Relaxed structures: amorphous SiO2/HfO2 with an oxide layer of 50% P and 50% Sn

Each slab has the added oxide between SiO2 below and HfO2 above. Learned potentials melted, quenched and relaxed it. DFT then relaxed only its middle, for up to 12 steps.

A slab (Hf24O114P4Si24Sn4), relaxed in r2SCAN:
170
Lattice="10.5 0 0 0 10.5 0 0 0 30" pbc="T T F"
O 2.104 0.169 5.433
O 1.002 2.716 5.37
O 2.278 7.878 5.392
O 9.487 4.816 5.488
O 1.642 5.239 5.499
O 3.65 2.209 5.636
O 10.461 9.365 5.695
Si 0.465 4.179 5.913
Si 2.14 1.703 5.985
Si 1.547 9.244 5.974
O 7.857 9.764 6.041
O 6.905 5.936 6.136
O 4.192 6.049 6.078
Si 2.596 6.413 6.097
O 9.032 7.354 6.078
O 5.622 3.816 6.235
Si 8.516 5.862 6.349
O 6.033 1.217 6.407
Si 9.152 8.893 6.507
Si 4.952 2.414 6.583
Si 5.515 5.344 6.75
Si 6.982 0.121 7.109
O 0.287 3.91 7.503
O 2.01 1.713 7.621
O 1.738 9.137 7.578
O 2.138 6.531 7.652
O 8.753 5.523 7.913
O 6.092 9.52 7.939
O 8.085 0.843 8.093
O 4.447 2.524 8.134
O 9.304 9.105 8.142
O 5.449 5.414 8.386
O 3.814 0.083 8.501
Si 2.284 7.912 8.475
Si 9.769 4.477 8.603
Si 3.244 1.565 8.664
O 3.886 8.082 8.723
Si 4.805 9.402 8.91
Si 8.82 10.269 9.168
O 8.901 3.428 9.48
O 0.13 5.376 9.643
O 1.438 7.93 9.811
O 10.023 0.474 10.008
Si 5.42 5.28 9.976
O 3.046 1.731 10.264
O 7.945 9.504 10.316
O 4.07 4.485 10.419
O 5.084 9.685 10.459
O 6.803 4.651 10.565
O 5.204 6.754 10.635
Si 8.186 3.855 10.885
Si 0.194 5.452 11.253
Si 1.402 8.076 11.407
Si 0.078 0.407 11.546
O 1.63 4.806 11.615
O 7.8 2.513 11.689
O 9.3 4.726 11.733
Sn 6.534 9.34 11.652
O 1.098 1.613 11.827
Si 3.206 4.565 11.799
O 0.838 9.513 11.835
Si 2.697 1.744 11.861
O 0.315 6.955 11.871
O 2.946 7.91 11.898
Si 4.387 7.152 12.001
O 3.268 3.119 12.473
O 9.409 0.6 12.637
O 3.944 5.725 12.7
O 5.515 8.055 12.739
O 6.879 0.302 12.844
O 3.317 0.646 12.939
Si 8.051 1.42 12.874
O 6.673 5.173 13.85
O 5.216 2.123 13.883
Si 4.269 0.85 14.237
O 7.956 2.26 14.266
O 1.21 2.773 14.598
Hf 6.403 3.312 14.733
O 0.428 5.264 14.67
O 4.998 10.005 14.742
O 6.495 7.481 15.118
P 6.618 5.978 15.176
P 1.168 4.038 15.316
O 9.71 8.024 15.266
O 3.616 1.41 15.73
O 2.656 4.53 15.665
O 5.435 5.303 15.921
O 7.963 5.602 15.884
Hf 9.924 6.117 16.217
O 7.906 9.572 16.169
Hf 5.912 9.1 16.274
P 9.315 8.997 16.387
O 5.68 2.651 16.495
O 0.336 4.068 16.681
Sn 3.196 6.1 16.729
O 10.276 10.159 16.689
P 4.614 1.588 16.914
O 1.311 6.873 16.91
O 4.45 7.681 17.032
O 5.212 0.253 17.283
O 9.345 8.016 17.62
O 4.033 2.276 18.153
O 9.581 5.5 18.306
O 6.584 8.59 18.347
O 4.131 5.326 18.371
O 1.568 1.894 18.538
O 9.567 1.989 18.543
Sn 0.279 0.321 18.582
O 6.728 5.367 18.641
O 6.808 2.122 18.689
O 1.314 9.02 18.746
Sn 0.246 3.638 18.779
O 1.516 5.315 18.82
Hf 5.495 6.993 18.829
Hf 5.616 3.634 18.929
Hf 0.363 7.138 18.936
O 9.175 10.322 19.679
O 3.889 0.11 19.98
O 3.913 7.327 20.003
Hf 2.892 1.841 20.109
Hf 8.107 1.828 20.051
Hf 8.19 5.448 20.094
Hf 7.777 8.949 20.069
O 9.271 3.761 20.244
Hf 2.895 5.312 20.205
O 9.202 7.282 20.162
Hf 2.748 9.066 20.209
O 4.087 3.605 20.306
O 6.869 0.146 20.648
O 1.412 0.268 20.614
O 1.539 3.605 20.587
O 6.759 3.745 20.625
O 1.491 7.136 20.629
O 6.644 7.147 20.57
O 7.896 1.924 22.241
O 7.899 5.431 22.243
O 7.898 8.922 22.247
O 2.649 1.928 22.253
O 2.652 5.425 22.259
O 2.65 8.92 22.252
O 0.125 1.926 22.442
O 5.37 1.916 22.441
O 0.126 5.423 22.447
O 5.375 5.419 22.45
O 0.124 8.924 22.441
O 5.373 8.917 22.447
Hf 1.241 0.173 22.732
Hf 6.487 0.169 22.73
Hf 1.243 3.674 22.741
Hf 6.486 3.668 22.724
Hf 1.244 7.174 22.738
Hf 6.492 7.169 22.735
Hf 3.905 1.915 23.837
Hf 9.152 1.923 23.826
Hf 3.908 5.416 23.843
Hf 9.153 5.423 23.829
Hf 3.905 8.915 23.838
Hf 9.156 8.923 23.829
O 2.614 0.172 24.204
O 7.861 0.179 24.198
O 2.613 3.668 24.216
O 7.861 3.675 24.192
O 2.613 7.175 24.214
O 7.863 7.174 24.208
O 5.056 0.165 24.262
O 10.302 0.173 24.255
O 5.057 3.663 24.26
O 10.301 3.672 24.262
O 5.057 7.165 24.265
O 10.303 7.175 24.256

A slab (Hf24O114P4Si24Sn4), relaxed in r2SCAN:
170
Lattice="10.5 0 0 0 10.5 0 0 0 30" pbc="T T F"
O 3.56 4.599 5.23
O 1.228 3.155 5.433
O 6.222 5.467 5.484
O 5.62 2.829 5.556
O 1.014 5.761 5.583
O 0.452 0.403 5.827
O 6.392 0.08 5.941
Si 5.069 4.354 5.876
Si 2.032 4.522 5.881
O 8.871 6.285 5.897
O 6.923 8.059 6.005
O 0.21 8.219 6.087
Si 7.275 6.494 6.239
Si 0.953 1.858 6.394
Si 10.4 6.647 6.384
Si 6.131 1.59 6.508
Si 7.186 9.444 6.82
Si 10.399 9.663 6.76
O 8.786 9.761 6.93
O 2.431 1.623 7.003
O 7.603 1.926 7.067
O 10.278 2.245 7.448
O 4.848 4.446 7.483
O 2.263 4.556 7.493
O 5.017 1.381 7.661
O 8.531 4.134 7.823
O 7.056 6.276 7.83
Si 8.781 2.547 7.955
O 0.083 6.417 7.994
Si 3.51 1.493 8.195
O 0.661 9.747 8.205
O 6.623 9.384 8.355
Si 3.548 4.322 8.452
Si 7.683 5.137 8.761
O 3.064 0.186 9.004
O 3.448 2.837 9.1
Si 1.839 9.597 9.279
O 1.968 7.931 9.352
O 8.646 2.103 9.476
Si 0.68 6.856 9.458
O 6.609 4.311 9.663
O 3.699 5.373 9.668
O 8.602 5.836 9.901
Si 6.578 9.378 9.958
O 0.931 5.444 10.278
O 10.105 7.688 10.343
O 7.585 8.271 10.495
O 5.106 9.042 10.537
O 7.099 0.275 10.55
O 1.318 10.178 10.672
Si 8.053 1.516 10.845
Si 8.643 7.149 10.888
Si 6.554 4.055 11.265
Si 3.87 5.416 11.289
O 7.085 2.581 11.601
O 9.36 1.2 11.725
O 5.082 4.443 11.747
Si 1.046 4.825 11.801
O 7.111 6.299 11.822
O 4.013 6.963 11.759
O 2.632 4.711 12.047
Si 4.504 8.512 11.959
O 0.395 3.349 12.14
O 7.605 4.957 12.193
Si 1.712 9.932 12.205
O 3.296 9.539 12.368
O 8.993 7.49 12.582
O 0.94 8.603 12.629
Si 10.457 1.869 12.704
O 0.455 5.928 12.814
O 1.214 0.833 12.918
O 5.668 8.552 13.103
Si 0.045 7.439 13.24
Sn 7.083 7.319 13.647
O 9.624 2.032 14.146
O 9.11 10.05 14.2
O 6 5.752 14.479
O 0.21 7.614 14.802
P 8.851 0.829 14.861
O 7.402 1.183 15.183
O 8.2 7.584 15.187
Sn 3.362 3.395 15.695
P 5.958 5.767 16.012
O 9.545 0.846 16.342
O 4.938 2.336 16.333
O 2.927 7.429 16.348
O 5.941 7.31 16.39
Hf 0.956 7.444 16.548
O 4.699 5.088 16.573
O 7.201 5.16 16.642
O 0.804 5.515 16.695
Hf 6.111 0.946 16.839
O 4.83 9.984 16.773
Sn 8.012 7.874 17.108
O 0.207 2.749 17.401
O 8.205 2.777 17.382
Sn 4.33 8.226 17.378
P 9.466 1.905 17.489
O 1.377 9.358 17.52
O 7.477 9.728 17.57
O 2.823 3.688 17.722
O 9.838 7.639 17.871
Hf 0.972 4.456 18.3
Hf 7.841 4.569 18.583
O 4.881 6.802 18.683
O 9.397 1.117 18.821
Hf 4.093 4.884 18.756
O 7.547 6.761 18.757
O 6.219 1.339 18.868
P 1.918 9.607 18.898
O 9.68 5.189 19.032
O 2.266 0.571 19.089
O 2.314 5.87 19.112
O 3.261 8.761 19.096
O 5.992 4.409 19.372
Hf 7.471 10.145 19.604
O 1.134 8.876 20.022
O 0.867 3.247 20.084
Hf 9.441 7.069 20.142
O 5.996 8.958 20.074
O 8.025 3.315 20.184
O 3.935 3.406 20.189
O 8.815 8.893 20.171
Hf 6.073 7.073 20.4
Hf 5.887 2.49 20.495
Hf 2.515 1.944 20.587
Hf 9.682 2.208 20.642
Hf 2.432 7.274 20.571
O 4.238 6.311 21.036
O 0.708 6.432 21.048
O 7.761 0.999 21.07
O 4.35 1.112 21.067
O 7.828 6.208 21.066
O 0.736 0.978 21.152
O 2.52 2.193 22.69
O 6.023 2.197 22.687
O 9.514 2.2 22.692
O 2.536 7.442 22.683
O 6.03 7.446 22.683
O 9.522 7.447 22.69
O 2.529 4.915 22.883
O 6.029 4.918 22.886
O 9.528 4.921 22.893
O 2.525 10.167 22.879
O 6.029 10.171 22.878
O 9.527 10.17 22.882
Hf 0.776 0.783 23.173
Hf 4.277 0.784 23.168
Hf 7.777 0.789 23.171
Hf 0.781 6.031 23.173
Hf 4.28 6.034 23.17
Hf 7.777 6.037 23.175
Hf 2.526 3.447 24.276
Hf 6.025 3.447 24.276
Hf 9.524 3.448 24.28
Hf 2.531 8.695 24.268
Hf 6.03 8.699 24.268
Hf 9.528 8.7 24.273
O 0.77 2.151 24.646
O 4.276 2.153 24.643
O 7.77 2.155 24.648
O 0.786 7.402 24.64
O 4.284 7.404 24.641
O 7.774 7.406 24.648
O 0.78 4.593 24.705
O 4.275 4.597 24.701
O 7.775 4.598 24.705
O 0.778 9.842 24.699
O 4.278 9.846 24.693
O 7.78 9.849 24.696

A slab (Hf24O114P4Si24Sn4), relaxed in r2SCAN:
170
Lattice="10.5 0 0 0 10.5 0 0 0 30" pbc="T T F"
O 8.038 7.598 5.388
O 9.515 9.741 5.411
O 1.297 8.131 5.474
O 1.598 0.231 5.638
O 1.614 5.299 5.591
O 8.597 4.931 5.774
O 2.584 2.646 5.888
O 6.602 9.758 5.867
Si 8.099 9.102 6.018
Si 0.568 9.525 5.971
O 4.185 0.449 6.349
Si 1.216 6.733 6.314
O 0.085 3.268 6.386
Si 1.607 3.85 6.396
Si 8.619 6.443 6.352
Si 2.69 1.112 6.471
Si 9.147 3.828 6.849
O 10.165 6.702 6.754
O 7.977 2.748 7.015
Si 5.559 10.349 7.007
O 2.138 6.81 7.649
O 8.351 9.051 7.63
O 0.426 9.484 7.597
O 7.773 6.522 7.725
O 6.371 1.012 7.754
O 2.039 4.202 7.914
O 2.243 1.185 8.04
O 9.152 0.88 8.215
Si 7.746 1.691 8.211
O 5.19 9.317 8.239
O 9.245 4.48 8.358
Si 9.56 9.828 8.385
Si 2.451 5.575 8.662
Si 8.066 5.465 8.905
O 4.051 5.562 8.908
O 6.657 4.666 8.984
Si 1.943 0.357 9.38
O 2.856 9.521 9.45
O 4.651 3.009 9.626
Si 5.161 4.59 9.62
Si 4.469 9.379 9.678
O 7.669 2.143 9.805
O 9.533 9.047 9.777
O 0.474 0.395 9.918
O 1.523 5.771 9.928
O 4.997 0.318 10.349
O 8.535 6.229 10.285
O 4.677 8.033 10.568
O 2.71 1.194 10.745
Si 4.365 1.789 10.682
O 5.142 5.308 11.088
Si 9.994 9.786 11.178
Si 8.365 1.992 11.304
O 9.738 2.934 11.391
Si 1.508 5.734 11.531
O 8.948 0.499 11.579
Si 4.459 6.74 11.569
Si 9.108 6.926 11.694
O 1.568 4.176 11.985
O 0.082 6.274 12.02
O 2.888 6.511 11.951
O 9.34 8.489 12.016
O 1.017 9.795 12.01
O 4.446 2.448 12.109
Si 2.052 0.488 12.253
O 7.284 2.474 12.418
Si 0.476 3.075 12.409
O 1.309 1.754 12.835
O 8.001 6.509 12.805
O 5.331 7.03 12.881
O 3.362 0.005 13.124
Sn 5.686 3.081 13.49
Si 6.629 6.39 13.611
O 10.355 3.446 13.856
O 6.502 4.843 14.03
O 5.312 1.19 14.334
P 4.147 0.241 14.494
O 4.205 3.687 14.707
O 4.892 9.316 14.69
O 6.631 7.458 14.915
O 9.259 1.515 15.164
P 10.04 2.837 15.229
O 7.34 9.809 15.305
P 6.184 8.808 15.508
O 3.121 0.513 15.552
O 9.133 3.98 15.709
O 0.83 2.585 16.006
O 3.269 6.152 16.244
Sn 4.337 4.372 16.518
Sn 8.309 0.434 16.653
O 0.869 5.621 16.828
O 7.106 2.047 16.871
O 6.201 5.139 16.895
O 1.635 8.087 16.893
O 5.812 8.7 16.938
P 2.017 6.611 17.017
Sn 7.757 3.943 17.09
Hf 2.277 1.785 17.241
O 4.2 2.325 17.237
O 9.893 10.133 17.43
O 9.276 4.08 18.351
O 7.315 0.08 18.507
O 1.967 0.25 18.453
O 1.794 3.353 18.515
O 4.179 4.471 18.496
O 2.248 6.458 18.575
Hf 0.575 8.985 18.586
O 4.713 0.008 18.735
Hf 5.785 1.7 18.738
O 7.253 7.101 18.839
O 10.212 7.103 18.823
O 4.694 7.19 18.809
O 6.8 3.619 18.915
Hf 0.485 5.17 18.916
Hf 5.834 8.817 19.087
Hf 5.796 5.538 19.21
O 9.471 1.902 20.114
O 4.343 2.053 20.084
O 9.625 9.13 20.07
Hf 3.167 0.193 20.206
Hf 3.062 3.634 20.193
Hf 8.653 7.168 20.226
Hf 8.45 0.25 20.299
Hf 8.417 3.599 20.274
Hf 3.279 7.131 20.279
O 1.825 8.847 20.33
O 9.61 5.283 20.485
O 6.929 1.731 20.619
O 1.735 5.264 20.636
O 4.352 8.891 20.575
O 4.367 5.409 20.689
O 7.118 8.923 20.693
O 1.979 1.836 20.774
O 7.112 5.372 20.753
O 2.954 0.11 22.34
O 8.204 0.109 22.344
O 2.952 3.61 22.342
O 8.204 3.609 22.346
O 2.954 7.11 22.339
O 8.206 7.108 22.345
O 0.425 0.109 22.533
O 5.676 0.11 22.537
O 0.424 3.61 22.537
O 5.674 3.607 22.536
O 0.425 7.11 22.536
O 5.678 7.108 22.536
Hf 1.54 1.861 22.823
Hf 6.792 1.86 22.829
Hf 1.539 5.361 22.823
Hf 6.791 5.358 22.827
Hf 1.541 8.86 22.821
Hf 6.792 8.859 22.826
Hf 4.204 0.108 23.926
Hf 9.457 0.108 23.927
Hf 4.203 3.607 23.927
Hf 9.454 3.609 23.93
Hf 4.204 7.108 23.923
Hf 9.455 7.109 23.929
O 2.909 1.861 24.298
O 8.161 1.861 24.304
O 2.908 5.364 24.297
O 5.349 5.357 24.349
O 8.159 5.361 24.303
O 0.103 8.86 24.349
O 2.91 8.863 24.296
O 5.351 8.858 24.349
O 8.16 8.862 24.302
O 0.102 1.858 24.35
O 5.351 1.858 24.353
O 0.101 5.36 24.351

A slab (Hf24O114P4Si24Sn4), relaxed in r2SCAN:
170
Lattice="10.5 0 0 0 10.5 0 0 0 30" pbc="T T F"
O 3.55 8.438 5.23
O 6.117 7.909 5.291
O 0.806 8.001 5.424
O 8.722 7.001 5.462
O 2.307 5.9 5.671
O 5.354 0.035 5.889
O 6.654 5.325 5.932
Si 2.321 7.546 5.852
Si 4.986 8.916 5.916
Si 7.18 6.887 6.022
O 6.625 2.439 6.294
Si 10.06 7.42 6.328
Si 6.469 0.862 6.814
O 7.717 10.283 6.758
O 0.992 3.598 6.865
Si 6.401 3.985 6.875
Si 1.484 5.181 6.919
O 0.138 6.085 7.089
O 4.889 4.062 7.444
O 9.618 8.591 7.38
O 7.299 7.582 7.508
O 2.421 7.739 7.467
O 4.834 8.659 7.523
Si 8.091 9.01 7.745
O 7.447 4.266 8.074
O 2.571 5.163 8.145
Si 1.266 2.675 8.2
O 0.709 1.144 8.312
Si 3.432 8.661 8.317
O 2.777 10.134 8.31
O 6.251 1.048 8.439
O 2.889 2.609 8.391
Si 3.678 4.028 8.511
O 8.011 9.73 9.208
Si 1.623 0.239 9.291
Si 7.896 3.695 9.531
Si 7.333 0.677 9.578
O 8.213 2.065 9.607
O 0.879 3.473 9.569
O 3.684 7.966 9.752
O 9.196 4.52 9.921
O 4.227 4.069 10.015
O 0.729 9.637 10.08
O 2.247 1.239 10.43
O 6.917 4.086 10.757
Si 10.494 4.08 10.763
O 6.526 0.453 10.941
Si 4.306 7.595 11.183
O 0.458 5.423 11.513
O 4.688 6.078 11.465
O 5.63 8.476 11.493
Si 4.261 4.514 11.56
Si 0.181 9.725 11.635
O 3.995 10.363 11.565
O 9.401 0.286 11.686
Si 5.568 10.06 11.845
Si 2.686 0.756 11.895
O 10.225 2.88 11.881
O 3.026 7.922 12.22
O 2.818 4.335 12.253
O 10.486 8.274 12.269
O 1.347 0.039 12.446
Si 6.915 3.74 12.354
Si 9.233 1.717 12.483
O 7.731 2.34 12.529
O 5.293 3.688 12.534
O 3.275 1.73 13.089
Sn 0.233 6.49 13.139
O 7.524 4.806 13.395
O 5.858 10.394 13.398
P 3.122 8.146 13.755
O 9.593 1.36 14.016
Sn 2.37 3.556 13.991
O 2.897 9.598 14.132
O 9.107 6.717 14.176
O 4.479 7.63 14.175
O 0.956 5.032 14.403
O 1.95 7.323 14.362
Sn 4.343 0.48 14.472
Si 7.942 5.719 14.708
O 1.472 2.096 14.911
Si 0.088 1.39 15.259
O 6.711 6.569 15.288
O 3.323 4.505 15.413
O 0.389 10.303 15.748
O 4.456 1.896 15.782
O 8.543 4.763 15.892
Sn 5.396 7.801 16.035
Hf 2.268 5.959 16.084
O 4.656 9.719 16.087
O 9.942 2.109 16.535
O 3.877 6.838 16.79
P 1.197 9.935 17.017
O 2.359 0.456 17.127
O 1.525 8.449 17.122
Hf 9.733 3.926 17.177
O 6.58 0.673 17.315
O 6.8 8.568 17.309
O 0.931 5.091 17.388
Hf 4.473 0.881 17.456
P 6.734 9.878 18.123
O 0.418 10.205 18.334
O 3.645 2.063 18.917
O 8.871 3.618 18.888
O 5.351 9.912 18.881
O 7.951 9.898 19.019
O 0.973 3.066 19.103
O 2.552 6.522 19.231
Hf 1.659 1.204 19.41
O 7.141 5.825 19.378
O 10.391 6.672 19.429
Hf 1.403 8.292 19.428
O 2.784 9.864 19.431
O 6.153 3.286 19.478
Hf 1.185 4.974 19.641
P 6.549 4.607 20.084
O 10.41 1.121 20.496
Hf 9.334 2.809 20.674
Hf 8.859 6.359 20.652
O 0.124 8.943 20.682
Hf 4.33 2.636 20.771
Hf 3.861 6.516 20.794
O 5.151 7.984 20.752
Hf 4.276 9.741 20.783
Hf 8.992 10.014 20.758
O 5.237 4.926 20.875
O 10.227 4.696 21.026
O 5.224 1.009 21.103
O 2.62 4.67 21.096
O 8.015 1.297 21.228
O 2.603 1.393 21.182
O 7.685 4.455 21.197
O 2.592 8.113 21.23
O 8.077 8.119 21.197
O 3.771 9.912 22.848
O 3.767 2.922 22.854
O 9.017 2.919 22.853
O 3.768 6.411 22.853
O 9.017 6.416 22.852
O 9.023 9.914 22.852
O 1.238 2.915 23.043
O 6.488 2.916 23.047
O 1.239 6.414 23.044
O 6.489 6.414 23.049
O 6.494 9.913 23.041
O 1.243 9.915 23.051
Hf 2.354 1.166 23.333
Hf 7.606 1.166 23.329
Hf 2.358 4.665 23.335
Hf 7.607 4.665 23.335
Hf 2.358 8.163 23.331
Hf 7.609 8.164 23.334
Hf 5.02 2.915 24.439
Hf 10.269 2.915 24.438
Hf 5.02 6.413 24.441
Hf 10.271 6.414 24.438
Hf 5.022 9.912 24.433
Hf 10.27 9.914 24.44
O 3.723 1.167 24.804
O 8.971 1.168 24.805
O 3.724 4.672 24.813
O 8.975 4.672 24.811
O 3.727 8.165 24.803
O 8.977 8.166 24.81
O 0.914 1.166 24.862
O 6.164 1.162 24.854
O 0.918 4.662 24.861
O 6.168 4.661 24.864
O 0.919 8.162 24.86
O 6.169 8.166 24.861

A slab (Hf24O114P4Si24Sn4), relaxed in r2SCAN:
170
Lattice="10.5 0 0 0 10.5 0 0 0 30" pbc="T T F"
O 10.174 3.996 5.357
O 0.719 6.55 5.425
O 10.313 9.225 5.518
O 9.475 1.37 5.748
O 7.575 3.194 5.659
O 2.319 4.42 5.735
O 6.128 1.006 5.835
O 4.923 3.544 6.01
Si 0.816 5 5.989
Si 9.132 2.937 6.065
Si 0.765 8.012 6.128
O 2.261 8.677 6.189
Si 6.217 2.586 6.336
O 4.152 6.164 6.277
Si 10.264 0.127 6.402
O 5.412 8.695 6.412
Si 3.755 4.588 6.508
O 3.888 0.28 6.588
O 1.303 0.606 6.618
Si 5.433 10.312 6.729
Si 2.505 10.096 6.991
Si 4.936 7.294 7.154
O 0.504 5.069 7.587
O 6.242 6.45 7.601
O 9.269 3.171 7.669
O 0.287 7.834 7.673
O 9.679 10.195 7.865
O 6.409 2.52 7.961
O 8.171 8.088 8.022
O 3.454 4.271 8.072
O 6.099 10.469 8.212
Si 9.619 8.668 8.422
Si 9.75 4.507 8.454
O 4.032 7.667 8.458
O 8.523 5.543 8.581
Si 7.463 6.754 8.594
O 2.544 9.824 8.583
Si 6.594 1.3 9.022
Si 3.215 8.591 9.451
O 8.124 1.476 9.632
Si 3.687 4.63 9.589
O 9.818 3.782 9.936
O 6.775 7.254 9.999
O 2.01 7.675 10.045
O 10.023 8.665 9.99
O 4.73 5.622 10.077
O 5.611 1.63 10.289
O 4.398 8.847 10.525
Si 8.742 2.705 10.616
O 2.797 3.834 10.654
Si 0.821 8.343 10.924
O 7.35 3.48 11.036
Si 5.718 7.98 11.011
Si 6.14 2.519 11.576
O 1.551 9.668 11.586
O 6.568 9.189 11.706
O 9.396 2.132 11.977
O 4.933 3.453 12.097
Si 3.423 3.961 12.199
O 0.329 7.425 12.15
O 5.303 7.043 12.269
O 3.203 5.491 12.66
O 6.651 1.579 12.775
O 3.122 8.159 13.105
Si 7.32 8.98 13.101
Si 2.275 9.535 13.072
O 8.627 10.048 13.07
O 2.651 2.964 13.225
Si 4.015 6.817 13.215
O 8.2 7.617 13.177
O 3.167 0.351 13.406
Sn 8.453 1.496 13.637
Sn 9.95 8.482 13.599
O 9.231 4.771 13.769
O 6.641 5.223 13.938
O 1.079 9.423 14.147
Si 3.209 1.759 14.202
O 6.484 9.048 14.478
O 10.285 1.539 14.55
P 7.933 4.705 14.573
Sn 0.619 5.086 14.567
O 7.732 3.166 14.849
O 4.309 6.513 14.765
O 4.607 2.119 14.873
O 10.049 6.979 15.153
O 2.104 1.713 15.437
O 7.61 0.842 15.459
O 9.277 9.235 15.534
P 0.613 2.007 15.715
Sn 5.905 6.008 15.778
O 7.958 5.44 15.929
O 0.394 3.474 16.049
Hf 6.177 2.213 16.088
P 9.718 7.97 16.335
Hf 7.09 9.501 16.349
O 5.528 4.246 16.671
O 5.591 0.398 16.848
O 5.909 7.714 16.822
O 0.356 1.077 16.968
O 0.538 8.033 17.085
O 8.522 7.821 17.244
O 6.59 2.412 18.192
P 10.409 1.098 18.499
O 6.991 9.555 18.51
O 9.288 2.126 18.561
O 6.818 5.84 18.648
O 4.113 2.445 18.716
O 4.283 5.946 18.683
O 9.777 10.166 18.667
Hf 5.511 4.175 18.804
O 4.499 9.332 18.811
Hf 5.409 0.715 18.889
Hf 5.726 7.609 18.918
Hf 0.375 8.188 19.09
O 1.695 9.678 19.12
O 9.808 6.366 19.213
O 1.108 1.565 19.32
O 1.842 4.275 19.875
O 1.868 7.436 20.144
Hf 2.764 2.574 20.174
Hf 3.015 5.799 20.238
Hf 8.163 5.816 20.186
Hf 8.127 9.665 20.229
Hf 8.171 2.47 20.252
O 6.897 4.047 20.299
Hf 3.157 9.252 20.26
O 6.812 0.819 20.371
O 7.153 7.731 20.361
O 3.955 0.68 20.625
O 4.269 4.137 20.699
O 4.386 7.594 20.722
O 9.618 8.198 20.691
O 9.328 0.765 20.84
O 9.349 4.139 20.751
O 3.024 2.469 22.365
O 8.275 2.471 22.369
O 3.016 5.955 22.368
O 8.266 5.955 22.369
O 3.023 9.459 22.366
O 8.275 9.459 22.367
O 0.299 2.461 22.559
O 5.55 2.464 22.562
O 0.292 5.957 22.564
O 5.542 5.963 22.569
O 0.299 9.456 22.556
O 5.545 9.46 22.563
Hf 9.685 0.708 22.849
Hf 4.434 0.713 22.851
Hf 4.428 4.212 22.854
Hf 9.675 4.208 22.855
Hf 4.429 7.71 22.855
Hf 9.68 7.706 22.852
Hf 1.766 2.46 23.947
Hf 1.765 9.456 23.947
Hf 7.015 9.46 23.949
Hf 7.017 2.463 23.952
Hf 1.761 5.955 23.951
Hf 7.012 5.961 23.955
O 3.057 0.712 24.316
O 8.308 0.713 24.316
O 3.052 4.209 24.325
O 8.302 4.212 24.33
O 3.053 7.708 24.322
O 8.305 7.708 24.32
O 0.618 0.706 24.374
O 5.868 0.712 24.377
O 0.611 4.207 24.381
O 5.861 4.212 24.384
O 0.614 7.709 24.38
O 5.864 7.715 24.385
